Relaxed structures from a DFT study of the gas-phase abstraction AlH(CH3)2 + Cl → AlH(CH2)(CH3) + HCl

They can include metastable forms and fragments. Learned potentials proposed many of the starting structures.

The reactants' complex (1 Al, 2 C, 1 Cl and 7 H atoms, doublet), relaxed in ωB97X-D3(BJ):
11
pbc="F F F"
Al -0.545 -0.806 0.216
C 1.672 -0.208 -0.528
H 1.877 0.498 0.282
H 1.389 0.184 -1.509
H 2.105 -1.21 -0.468
C -1.316 0.981 0.207
H -0.792 1.662 0.897
H -1.312 1.433 -0.798
H -2.368 0.932 0.54
H -0.751 -1.874 -0.94
Cl 0.04 -1.593 2.1
